Relaxed structures from a DFT study of ZnEt2 adsorbed on TiN(111), with a full layer of O in the places of the next N, and H on one O in three

They can include metastable forms and reference structures, such as a clean host or a free molecule. Learned potentials proposed many of the starting structures, and made any amorphous part.

A slab (C4H17N63O42Ti84Zn), relaxed in r2SCAN+rVV10 with the first 84 atoms held:
211
Lattice="13.6884 0 0 -6.8442 11.8545 0 0 0 34" pbc="T T F"
O 4.563 0 5
O 1.629 0.565 5
O 12.385 1.129 5
O 9.452 1.694 5
O 6.518 2.258 5
O 3.585 2.822 5
O 0.652 3.387 5
O -2.281 3.951 5
O 8.474 4.516 5
O 5.541 5.08 5
O 2.607 5.645 5
O -0.326 6.21 5
O -3.259 6.774 5
O 7.496 7.338 5
O 4.563 7.903 5
O 1.63 8.467 5
O -1.304 9.032 5
O -4.237 9.597 5
O 6.518 10.161 5
O 3.585 10.726 5
O 0.652 11.29 5
Ti 9.126 0 5.95
Ti 6.192 0.565 5.95
Ti 3.259 1.129 5.95
Ti 0.326 1.694 5.95
Ti 11.081 2.258 5.95
Ti 8.148 2.822 5.95
Ti 5.215 3.387 5.95
Ti 2.281 3.951 5.95
Ti -0.652 4.516 5.95
Ti 10.103 5.08 5.95
Ti 7.17 5.645 5.95
Ti 4.237 6.21 5.95
Ti 1.304 6.774 5.95
Ti -1.63 7.338 5.95
Ti -4.563 7.903 5.95
Ti 6.192 8.467 5.95
Ti 3.259 9.032 5.95
Ti 0.326 9.597 5.95
Ti -2.607 10.161 5.95
Ti -5.541 10.726 5.95
Ti 5.215 11.29 5.95
N 0 0 7.17
N 10.755 0.565 7.17
N 7.822 1.129 7.17
N 4.889 1.694 7.17
N 1.956 2.258 7.17
N -0.978 2.822 7.17
N 9.777 3.387 7.17
N 6.844 3.951 7.17
N 3.911 4.516 7.17
N 0.978 5.08 7.17
N -1.956 5.645 7.17
N 8.8 6.21 7.17
N 5.867 6.774 7.17
N 2.933 7.338 7.17
N 0 7.903 7.17
N -2.933 8.467 7.17
N 7.822 9.032 7.17
N 4.889 9.597 7.17
N 1.956 10.161 7.17
N -0.978 10.726 7.17
N -3.911 11.29 7.17
Ti 4.563 0 8.389
Ti 1.629 0.565 8.389
Ti 12.385 1.129 8.389
Ti 9.452 1.694 8.389
Ti 6.518 2.258 8.389
Ti 3.585 2.822 8.389
Ti 0.652 3.387 8.389
Ti -2.281 3.951 8.389
Ti 8.474 4.516 8.389
Ti 5.541 5.08 8.389
Ti 2.607 5.645 8.389
Ti -0.326 6.21 8.389
Ti -3.259 6.774 8.389
Ti 7.496 7.338 8.389
Ti 4.563 7.903 8.389
Ti 1.63 8.467 8.389
Ti -1.304 9.032 8.389
Ti -4.237 9.597 8.389
Ti 6.518 10.161 8.389
Ti 3.585 10.726 8.389
Ti 0.652 11.29 8.389
N 9.125 0.002 9.613
N 6.199 0.565 9.613
N 3.261 1.125 9.613
N 0.325 1.694 9.614
N 11.089 2.259 9.613
N 8.15 2.819 9.613
N 5.213 3.389 9.613
N 2.288 3.951 9.613
N -0.65 4.512 9.613
N 10.103 5.082 9.612
N 7.177 5.644 9.611
N 4.239 6.205 9.613
N 1.304 6.775 9.614
N -1.623 7.339 9.613
N -4.56 7.899 9.611
N 6.192 8.469 9.612
N 3.267 9.032 9.613
N 0.327 9.592 9.612
N -2.608 10.164 9.611
N -5.533 10.726 9.613
N 5.217 11.286 9.612
Ti 10.76 0.564 10.832
Ti 4.894 1.691 10.833
Ti 1.961 2.259 10.835
Ti 9.784 3.384 10.833
Ti 6.848 3.951 10.835
Ti 0.983 5.076 10.833
Ti -1.95 5.643 10.833
Ti 5.874 6.771 10.833
Ti 2.938 7.337 10.835
Ti -2.929 8.469 10.835
Ti 7.828 9.033 10.831
Ti 1.96 10.156 10.832
Ti -0.973 10.725 10.833
Ti -6.838 11.849 10.836
Ti 7.827 1.128 10.851
Ti -0.97 2.821 10.851
Ti 3.916 4.515 10.853
Ti 8.804 6.21 10.851
Ti 0.006 7.901 10.851
Ti 4.897 9.594 10.854
Ti -3.907 11.287 10.855
N 1.643 0.553 12.07
N 12.392 1.139 12.068
N 9.444 1.688 12.066
N 6.531 2.247 12.067
N 3.591 2.832 12.069
N 0.645 3.38 12.07
N -2.269 3.943 12.069
N 8.481 4.526 12.068
N 5.533 5.076 12.069
N 2.622 5.635 12.07
N -0.319 6.219 12.069
N -3.262 6.764 12.061
N 7.507 7.328 12.061
N 4.564 7.911 12.065
N 1.623 8.462 12.069
N -1.29 9.022 12.067
N -4.231 9.61 12.067
N 6.514 10.157 12.065
N 3.597 10.715 12.066
N 0.658 11.3 12.067
N -2.289 11.849 12.067
Ti 5.278 3.333 13.247
Ti 1.371 6.72 13.249
Ti -4.54 7.967 13.226
Ti 6.243 8.418 13.227
Ti 0.343 9.673 13.25
Ti -2.543 10.106 13.249
Ti 5.232 11.364 13.249
Ti 2.346 11.802 13.247
Ti 6.118 0.537 13.253
Ti 3.279 1.206 13.25
Ti 0.391 1.635 13.251
Ti 11.008 2.228 13.25
Ti 8.167 2.899 13.251
Ti 2.205 3.923 13.255
Ti -0.633 4.593 13.251
Ti 10.165 5.027 13.258
Ti 7.098 5.616 13.257
Ti 4.264 6.288 13.255
Ti -1.706 7.312 13.253
Ti 3.184 9.006 13.259
Ti -5.612 10.694 13.252
O 10.762 0.56 14.265
O 4.896 1.69 14.268
O 1.963 2.253 14.269
O 9.786 3.382 14.265
O 6.851 3.948 14.266
O 0.985 5.078 14.269
O -1.95 5.644 14.268
O 8.801 6.211 14.347
O 5.886 6.778 14.279
O 2.942 7.335 14.267
O -2.927 8.465 14.263
O 7.829 9.008 14.324
O 1.961 10.159 14.265
O -0.972 10.722 14.267
O -6.838 11.848 14.268
O 7.828 1.125 14.382
O -0.973 2.818 14.382
O 3.918 4.513 14.383
O 0.005 7.899 14.381
O 4.891 9.593 14.353
O -3.905 11.286 14.385
H 7.835 1.124 15.345
H -0.978 2.815 15.345
H 3.923 4.511 15.346
H 8.805 6.371 15.307
H 0.004 7.895 15.344
H 4.962 9.612 15.321
H -3.888 11.303 15.348
H -3.829 7.151 16.516
Zn 7.575 8.509 16.499
H 6.102 10.618 16.476
H 8.059 5.259 16.793
H 5.166 9.206 17.019
C 8.961 7.253 17.139
C 6.141 9.715 17.098
C 8.445 5.88 17.609
H -4.357 7.794 18.02
H 9.224 5.295 18.109
H 7.62 5.995 18.316
C 6.33 10.129 18.564
H 7.263 10.681 18.703
H 5.521 10.772 18.927
H 6.376 9.261 19.225

A slab (C4H17N63O42Ti84Zn), relaxed in r2SCAN+rVV10 with the first 84 atoms held:
211
Lattice="13.6884 0 0 -6.8442 11.8545 0 0 0 34" pbc="T T F"
O 4.563 0 5
O 1.629 0.565 5
O 12.385 1.129 5
O 9.452 1.694 5
O 6.518 2.258 5
O 3.585 2.822 5
O 0.652 3.387 5
O -2.281 3.951 5
O 8.474 4.516 5
O 5.541 5.08 5
O 2.607 5.645 5
O -0.326 6.21 5
O -3.259 6.774 5
O 7.496 7.338 5
O 4.563 7.903 5
O 1.63 8.467 5
O -1.304 9.032 5
O -4.237 9.597 5
O 6.518 10.161 5
O 3.585 10.726 5
O 0.652 11.29 5
Ti 9.126 0 5.95
Ti 6.192 0.565 5.95
Ti 3.259 1.129 5.95
Ti 0.326 1.694 5.95
Ti 11.081 2.258 5.95
Ti 8.148 2.822 5.95
Ti 5.215 3.387 5.95
Ti 2.281 3.951 5.95
Ti -0.652 4.516 5.95
Ti 10.103 5.08 5.95
Ti 7.17 5.645 5.95
Ti 4.237 6.21 5.95
Ti 1.304 6.774 5.95
Ti -1.63 7.338 5.95
Ti -4.563 7.903 5.95
Ti 6.192 8.467 5.95
Ti 3.259 9.032 5.95
Ti 0.326 9.597 5.95
Ti -2.607 10.161 5.95
Ti -5.541 10.726 5.95
Ti 5.215 11.29 5.95
N 0 0 7.17
N 10.755 0.565 7.17
N 7.822 1.129 7.17
N 4.889 1.694 7.17
N 1.956 2.258 7.17
N -0.978 2.822 7.17
N 9.777 3.387 7.17
N 6.844 3.951 7.17
N 3.911 4.516 7.17
N 0.978 5.08 7.17
N -1.956 5.645 7.17
N 8.8 6.21 7.17
N 5.867 6.774 7.17
N 2.933 7.338 7.17
N 0 7.903 7.17
N -2.933 8.467 7.17
N 7.822 9.032 7.17
N 4.889 9.597 7.17
N 1.956 10.161 7.17
N -0.978 10.726 7.17
N -3.911 11.29 7.17
Ti 4.563 0 8.389
Ti 1.629 0.565 8.389
Ti 12.385 1.129 8.389
Ti 9.452 1.694 8.389
Ti 6.518 2.258 8.389
Ti 3.585 2.822 8.389
Ti 0.652 3.387 8.389
Ti -2.281 3.951 8.389
Ti 8.474 4.516 8.389
Ti 5.541 5.08 8.389
Ti 2.607 5.645 8.389
Ti -0.326 6.21 8.389
Ti -3.259 6.774 8.389
Ti 7.496 7.338 8.389
Ti 4.563 7.903 8.389
Ti 1.63 8.467 8.389
Ti -1.304 9.032 8.389
Ti -4.237 9.597 8.389
Ti 6.518 10.161 8.389
Ti 3.585 10.726 8.389
Ti 0.652 11.29 8.389
N 9.125 0.001 9.612
N 6.199 0.564 9.612
N 3.262 1.125 9.613
N 0.324 1.695 9.614
N 11.089 2.258 9.612
N 8.15 2.819 9.611
N 5.213 3.389 9.613
N 2.288 3.951 9.613
N -0.648 4.511 9.611
N 10.103 5.082 9.611
N 7.176 5.647 9.611
N 4.239 6.205 9.612
N 1.303 6.775 9.613
N -1.623 7.337 9.614
N -4.561 7.9 9.612
N 6.192 8.469 9.613
N 3.267 9.032 9.613
N 0.328 9.592 9.613
N -2.609 10.163 9.613
N -5.534 10.727 9.613
N 5.216 11.287 9.614
Ti 10.759 0.565 10.835
Ti 4.895 1.691 10.835
Ti 1.958 2.254 10.833
Ti 9.786 3.383 10.828
Ti 6.849 3.952 10.829
Ti 0.986 5.077 10.834
Ti -1.95 5.637 10.836
Ti 8.805 6.208 10.85
Ti 5.871 6.77 10.835
Ti 2.938 7.337 10.835
Ti 0.004 7.902 10.85
Ti -2.926 8.465 10.832
Ti 7.828 9.031 10.835
Ti 1.962 10.157 10.834
Ti -0.974 10.724 10.834
Ti -6.837 11.849 10.834
Ti 7.829 1.13 10.853
Ti -0.976 2.822 10.857
Ti 3.916 4.513 10.852
Ti 4.896 9.596 10.85
Ti -3.907 11.291 10.853
N 1.643 0.555 12.07
N 12.39 1.139 12.071
N 9.449 1.686 12.061
N 6.524 2.246 12.06
N 3.593 2.833 12.071
N 0.645 3.381 12.068
N -2.268 3.938 12.068
N 8.478 4.527 12.057
N 5.534 5.074 12.068
N 2.621 5.634 12.068
N -0.32 6.219 12.067
N -3.267 6.773 12.063
N 7.51 7.329 12.068
N 4.569 7.913 12.068
N 1.622 8.461 12.067
N -1.29 9.021 12.068
N -4.231 9.603 12.071
N 6.509 10.157 12.069
N 3.598 10.716 12.068
N 0.657 11.3 12.068
N -2.288 11.85 12.07
Ti 0.393 1.64 13.249
Ti 8.158 2.884 13.214
Ti 10.163 5.035 13.227
Ti 4.254 6.285 13.25
Ti 1.369 6.72 13.249
Ti 6.256 8.414 13.248
Ti -2.545 10.106 13.246
Ti 6.12 0.534 13.262
Ti 3.281 1.207 13.253
Ti 11.003 2.237 13.252
Ti 5.291 3.338 13.253
Ti 2.206 3.924 13.254
Ti -0.635 4.593 13.252
Ti 7.098 5.62 13.256
Ti -1.706 7.307 13.253
Ti -4.548 7.977 13.264
Ti 3.186 9.003 13.252
Ti 0.345 9.673 13.251
Ti -5.616 10.7 13.252
Ti 5.229 11.372 13.255
Ti 2.341 11.801 13.251
O 10.759 0.565 14.267
O 7.831 1.131 14.346
O 4.901 1.694 14.268
O 1.963 2.256 14.269
O 9.757 3.391 14.33
O 6.871 3.951 14.281
O 0.985 5.078 14.268
O -1.951 5.639 14.262
O 8.803 6.197 14.346
O 5.873 6.77 14.265
O 2.94 7.335 14.268
O -2.925 8.461 14.268
O 7.828 9.03 14.267
O 1.965 10.157 14.265
O -0.972 10.72 14.266
O -6.839 11.853 14.269
O -0.974 2.819 14.384
O 3.919 4.512 14.383
O 0.004 7.899 14.382
O 4.894 9.594 14.383
O -3.905 11.286 14.383
H 7.867 1.274 15.309
H -0.956 2.814 15.346
H 3.923 4.51 15.345
H 8.911 6.042 15.303
H 0.002 7.9 15.345
H 4.896 9.589 15.346
H -3.902 11.277 15.346
H 9.497 0.388 16.435
Zn 8.986 3.663 16.434
H -3.364 5.982 16.444
H 7.249 1.698 16.805
H 7.876 6.776 16.882
C 9.621 5.431 17.08
C 8.223 2.011 17.213
C 9.165 0.81 17.386
C 8.539 6.365 17.651
H 10.073 1.103 17.92
H 10.251 5.092 17.915
H 8.703 -0.001 17.96
H 7.94 2.374 18.211
H 8.969 7.219 18.184
H 7.893 5.834 18.355

A slab (C4H17N63O42Ti84Zn), relaxed in r2SCAN+rVV10 with the first 84 atoms held:
211
Lattice="13.6884 0 0 -6.8442 11.8545 0 0 0 34" pbc="T T F"
O 4.563 0 5
O 1.629 0.565 5
O 12.385 1.129 5
O 9.452 1.694 5
O 6.518 2.258 5
O 3.585 2.822 5
O 0.652 3.387 5
O -2.281 3.951 5
O 8.474 4.516 5
O 5.541 5.08 5
O 2.607 5.645 5
O -0.326 6.21 5
O -3.259 6.774 5
O 7.496 7.338 5
O 4.563 7.903 5
O 1.63 8.467 5
O -1.304 9.032 5
O -4.237 9.597 5
O 6.518 10.161 5
O 3.585 10.726 5
O 0.652 11.29 5
Ti 9.126 0 5.95
Ti 6.192 0.565 5.95
Ti 3.259 1.129 5.95
Ti 0.326 1.694 5.95
Ti 11.081 2.258 5.95
Ti 8.148 2.822 5.95
Ti 5.215 3.387 5.95
Ti 2.281 3.951 5.95
Ti -0.652 4.516 5.95
Ti 10.103 5.08 5.95
Ti 7.17 5.645 5.95
Ti 4.237 6.21 5.95
Ti 1.304 6.774 5.95
Ti -1.63 7.338 5.95
Ti -4.563 7.903 5.95
Ti 6.192 8.467 5.95
Ti 3.259 9.032 5.95
Ti 0.326 9.597 5.95
Ti -2.607 10.161 5.95
Ti -5.541 10.726 5.95
Ti 5.215 11.29 5.95
N 0 0 7.17
N 10.755 0.565 7.17
N 7.822 1.129 7.17
N 4.889 1.694 7.17
N 1.956 2.258 7.17
N -0.978 2.822 7.17
N 9.777 3.387 7.17
N 6.844 3.951 7.17
N 3.911 4.516 7.17
N 0.978 5.08 7.17
N -1.956 5.645 7.17
N 8.8 6.21 7.17
N 5.867 6.774 7.17
N 2.933 7.338 7.17
N 0 7.903 7.17
N -2.933 8.467 7.17
N 7.822 9.032 7.17
N 4.889 9.597 7.17
N 1.956 10.161 7.17
N -0.978 10.726 7.17
N -3.911 11.29 7.17
Ti 4.563 0 8.389
Ti 1.629 0.565 8.389
Ti 12.385 1.129 8.389
Ti 9.452 1.694 8.389
Ti 6.518 2.258 8.389
Ti 3.585 2.822 8.389
Ti 0.652 3.387 8.389
Ti -2.281 3.951 8.389
Ti 8.474 4.516 8.389
Ti 5.541 5.08 8.389
Ti 2.607 5.645 8.389
Ti -0.326 6.21 8.389
Ti -3.259 6.774 8.389
Ti 7.496 7.338 8.389
Ti 4.563 7.903 8.389
Ti 1.63 8.467 8.389
Ti -1.304 9.032 8.389
Ti -4.237 9.597 8.389
Ti 6.518 10.161 8.389
Ti 3.585 10.726 8.389
Ti 0.652 11.29 8.389
N 9.125 0.002 9.613
N 6.199 0.565 9.613
N 3.261 1.125 9.612
N 0.325 1.695 9.613
N 11.088 2.258 9.613
N 8.149 2.819 9.613
N 5.213 3.388 9.613
N 2.289 3.952 9.614
N -0.651 4.512 9.613
N 10.101 5.081 9.612
N 7.177 5.646 9.614
N 4.24 6.205 9.613
N 1.303 6.775 9.612
N -1.623 7.338 9.611
N 9.127 7.898 9.612
N 6.192 8.469 9.614
N 3.265 9.032 9.614
N 0.33 9.592 9.61
N -2.608 10.162 9.611
N -5.534 10.726 9.612
N 5.216 11.286 9.612
Ti 10.76 0.563 10.835
Ti 4.895 1.69 10.835
Ti 1.961 2.257 10.834
Ti 9.782 3.382 10.834
Ti 6.848 3.952 10.833
Ti 0.984 5.076 10.832
Ti -1.957 5.645 10.835
Ti 5.87 6.77 10.834
Ti 2.938 7.335 10.834
Ti -2.93 8.461 10.828
Ti 7.828 9.029 10.835
Ti 1.961 10.159 10.836
Ti -0.972 10.722 10.831
Ti -6.839 11.85 10.833
Ti 7.826 1.128 10.852
Ti -0.971 2.822 10.85
Ti 3.919 4.515 10.853
Ti 8.808 6.211 10.857
Ti 0.004 7.903 10.85
Ti 4.894 9.594 10.851
Ti -3.904 11.287 10.852
N 4.557 0.001 12.062
N 1.644 0.555 12.067
N 12.39 1.139 12.068
N 9.444 1.688 12.068
N 6.532 2.246 12.07
N 3.591 2.831 12.07
N 0.643 3.382 12.068
N -2.269 3.941 12.067
N 8.48 4.525 12.069
N 5.533 5.074 12.069
N 2.618 5.637 12.07
N -0.315 6.216 12.062
N -3.27 6.769 12.067
N 7.51 7.328 12.071
N 4.571 7.913 12.07
N 1.622 8.46 12.067
N -1.289 9.023 12.057
N -4.234 9.602 12.062
N 6.511 10.154 12.068
N 3.599 10.715 12.067
N 0.657 11.3 12.069
Ti 0.39 1.64 13.248
Ti 5.28 3.331 13.249
Ti 10.17 5.028 13.249
Ti -1.692 7.31 13.226
Ti -2.548 10.121 13.217
Ti 2.347 11.803 13.248
Ti 6.117 0.525 13.256
Ti 3.275 1.206 13.261
Ti 11.006 2.23 13.254
Ti 8.167 2.899 13.252
Ti 2.207 3.926 13.25
Ti -0.636 4.596 13.252
Ti 7.094 5.615 13.254
Ti 4.259 6.286 13.251
Ti 1.369 6.725 13.261
Ti -4.538 7.978 13.251
Ti 6.265 8.416 13.253
Ti 3.185 9.005 13.253
Ti 0.346 9.67 13.254
Ti -5.613 10.7 13.253
Ti 5.232 11.366 13.251
O 10.763 0.561 14.268
O 4.897 1.687 14.267
O 1.961 2.256 14.266
O 9.785 3.385 14.268
O 6.852 3.947 14.269
O 0.981 5.079 14.267
O -1.95 5.644 14.262
O 5.876 6.772 14.269
O 2.942 7.335 14.267
O -0.001 7.906 14.343
O -2.906 8.476 14.328
O 7.836 9.032 14.271
O 1.962 10.159 14.266
O -0.979 10.706 14.282
O -3.903 11.282 14.343
O -6.837 11.851 14.265
O 7.825 1.124 14.383
O -0.971 2.82 14.381
O 3.916 4.512 14.382
O 8.806 6.206 14.385
O 4.895 9.593 14.383
H 7.824 1.117 15.346
H -0.964 2.818 15.344
H 3.912 4.508 15.345
H 8.795 6.186 15.347
H -0.183 7.885 15.302
H 4.893 9.59 15.346
H -3.867 11.152 15.306
Zn -2.356 8.919 16.446
H 4.321 0.307 16.491
H -0.839 6.713 16.482
H -4.517 10.429 16.697
H 0.932 8.611 16.831
C -1.02 7.603 17.099
C -3.537 10.32 17.186
C -2.862 11.684 17.416
C 0.301 8.193 17.624
H 3.324 0.541 17.925
H -1.576 7.199 17.956
H -1.97 11.569 18.037
H 0.908 7.448 18.149
H -3.809 9.905 18.165
H 0.114 9.011 18.323

A slab (C4H17N63O42Ti84Zn), relaxed in r2SCAN+rVV10 with the first 84 atoms held:
211
Lattice="13.6884 0 0 -6.8442 11.8545 0 0 0 34" pbc="T T F"
O 4.563 0 5
O 1.629 0.565 5
O 12.385 1.129 5
O 9.452 1.694 5
O 6.518 2.258 5
O 3.585 2.822 5
O 0.652 3.387 5
O -2.281 3.951 5
O 8.474 4.516 5
O 5.541 5.08 5
O 2.607 5.645 5
O -0.326 6.21 5
O -3.259 6.774 5
O 7.496 7.338 5
O 4.563 7.903 5
O 1.63 8.467 5
O -1.304 9.032 5
O -4.237 9.597 5
O 6.518 10.161 5
O 3.585 10.726 5
O 0.652 11.29 5
Ti 9.126 0 5.95
Ti 6.192 0.565 5.95
Ti 3.259 1.129 5.95
Ti 0.326 1.694 5.95
Ti 11.081 2.258 5.95
Ti 8.148 2.822 5.95
Ti 5.215 3.387 5.95
Ti 2.281 3.951 5.95
Ti -0.652 4.516 5.95
Ti 10.103 5.08 5.95
Ti 7.17 5.645 5.95
Ti 4.237 6.21 5.95
Ti 1.304 6.774 5.95
Ti -1.63 7.338 5.95
Ti -4.563 7.903 5.95
Ti 6.192 8.467 5.95
Ti 3.259 9.032 5.95
Ti 0.326 9.597 5.95
Ti -2.607 10.161 5.95
Ti -5.541 10.726 5.95
Ti 5.215 11.29 5.95
N 0 0 7.17
N 10.755 0.565 7.17
N 7.822 1.129 7.17
N 4.889 1.694 7.17
N 1.956 2.258 7.17
N -0.978 2.822 7.17
N 9.777 3.387 7.17
N 6.844 3.951 7.17
N 3.911 4.516 7.17
N 0.978 5.08 7.17
N -1.956 5.645 7.17
N 8.8 6.21 7.17
N 5.867 6.774 7.17
N 2.933 7.338 7.17
N 0 7.903 7.17
N -2.933 8.467 7.17
N 7.822 9.032 7.17
N 4.889 9.597 7.17
N 1.956 10.161 7.17
N -0.978 10.726 7.17
N -3.911 11.29 7.17
Ti 4.563 0 8.389
Ti 1.629 0.565 8.389
Ti 12.385 1.129 8.389
Ti 9.452 1.694 8.389
Ti 6.518 2.258 8.389
Ti 3.585 2.822 8.389
Ti 0.652 3.387 8.389
Ti -2.281 3.951 8.389
Ti 8.474 4.516 8.389
Ti 5.541 5.08 8.389
Ti 2.607 5.645 8.389
Ti -0.326 6.21 8.389
Ti -3.259 6.774 8.389
Ti 7.496 7.338 8.389
Ti 4.563 7.903 8.389
Ti 1.63 8.467 8.389
Ti -1.304 9.032 8.389
Ti -4.237 9.597 8.389
Ti 6.518 10.161 8.389
Ti 3.585 10.726 8.389
Ti 0.652 11.29 8.389
N 9.124 0.002 9.613
N 6.199 0.566 9.613
N 3.261 1.125 9.614
N 0.325 1.695 9.612
N 11.088 2.258 9.613
N 8.151 2.819 9.613
N 5.213 3.388 9.614
N 2.29 3.951 9.612
N -0.649 4.512 9.611
N 10.102 5.082 9.613
N 7.177 5.644 9.613
N 4.241 6.204 9.611
N 1.303 6.776 9.611
N -1.623 7.34 9.611
N -4.561 7.899 9.612
N 6.191 8.469 9.613
N 3.266 9.031 9.613
N 0.328 9.593 9.611
N -2.608 10.162 9.614
N -5.533 10.726 9.613
N 5.217 11.286 9.613
Ti 10.758 0.563 10.833
Ti 4.896 1.688 10.834
Ti 1.959 2.259 10.836
Ti 9.784 3.384 10.835
Ti 6.846 3.948 10.833
Ti 0.987 5.076 10.828
Ti -1.951 5.645 10.83
Ti 5.874 6.77 10.834
Ti 2.939 7.331 10.835
Ti 0.005 7.902 10.85
Ti -2.929 8.463 10.835
Ti 7.827 9.031 10.835
Ti 1.962 10.159 10.832
Ti -0.972 10.725 10.834
Ti -6.837 11.85 10.833
Ti 7.826 1.13 10.853
Ti -0.971 2.824 10.854
Ti 3.913 4.516 10.857
Ti 8.805 6.207 10.852
Ti 4.893 9.596 10.85
Ti -3.904 11.29 10.851
N 1.644 0.554 12.068
N 12.389 1.139 12.067
N 9.445 1.689 12.07
N 6.531 2.248 12.07
N 3.59 2.833 12.071
N 0.65 3.381 12.062
N -2.275 3.939 12.062
N 8.481 4.526 12.071
N 5.533 5.075 12.068
N 2.621 5.631 12.067
N -0.322 6.22 12.057
N -3.266 6.767 12.068
N 7.51 7.328 12.068
N 4.569 7.912 12.067
N 1.622 8.468 12.062
N -1.289 9.022 12.068
N -4.231 9.607 12.068
N 6.51 10.155 12.067
N 3.598 10.714 12.068
N 0.657 11.297 12.07
N -2.291 11.85 12.07
Ti 0.387 1.64 13.248
Ti 5.282 3.333 13.249
Ti -0.643 4.579 13.217
Ti 1.365 6.732 13.223
Ti 6.257 8.414 13.249
Ti -2.544 10.107 13.248
Ti 2.343 11.8 13.246
Ti 6.116 0.539 13.253
Ti 3.272 1.211 13.256
Ti 11.007 2.227 13.262
Ti 8.168 2.9 13.252
Ti 2.203 3.929 13.253
Ti 10.18 5.032 13.253
Ti 7.095 5.617 13.254
Ti 4.253 6.287 13.252
Ti -1.702 7.313 13.256
Ti -4.546 7.978 13.25
Ti 3.183 9.001 13.254
Ti 0.341 9.671 13.264
Ti -5.614 10.697 13.252
Ti 5.234 11.366 13.251
O 10.761 0.559 14.266
O 4.893 1.692 14.269
O 1.955 2.259 14.271
O -0.971 2.823 14.343
O 9.787 3.387 14.268
O 6.851 3.949 14.27
O 0.964 5.091 14.328
O -1.93 5.643 14.282
O 5.873 6.771 14.268
O 2.937 7.333 14.263
O 0.003 7.89 14.341
O -2.926 8.463 14.266
O 7.829 9.029 14.268
O 1.964 10.155 14.267
O -0.972 10.723 14.267
O -6.836 11.852 14.264
O 7.828 1.125 14.383
O 3.915 4.513 14.384
O 8.807 6.205 14.383
O 4.893 9.593 14.381
O -3.906 11.287 14.383
H 7.833 1.118 15.345
H -0.874 2.914 15.306
H 3.937 4.506 15.347
H 8.813 6.201 15.346
H 0.11 7.733 15.299
H 4.891 9.594 15.344
H -3.903 11.281 15.346
Zn 0.288 5.341 16.438
H 11.283 3.536 16.52
H 1.386 7.788 16.52
H 0.108 2.709 16.679
H -1.17 8.305 16.778
C 0.697 7.166 17.107
C -0.292 3.603 17.179
C -1.806 3.483 17.434
C -0.513 7.984 17.594
H 11.616 2.549 17.94
H 1.301 6.897 17.986
H -2.154 4.303 18.067
H -0.213 8.888 18.133
H 0.219 3.579 18.15
H -1.137 7.394 18.27
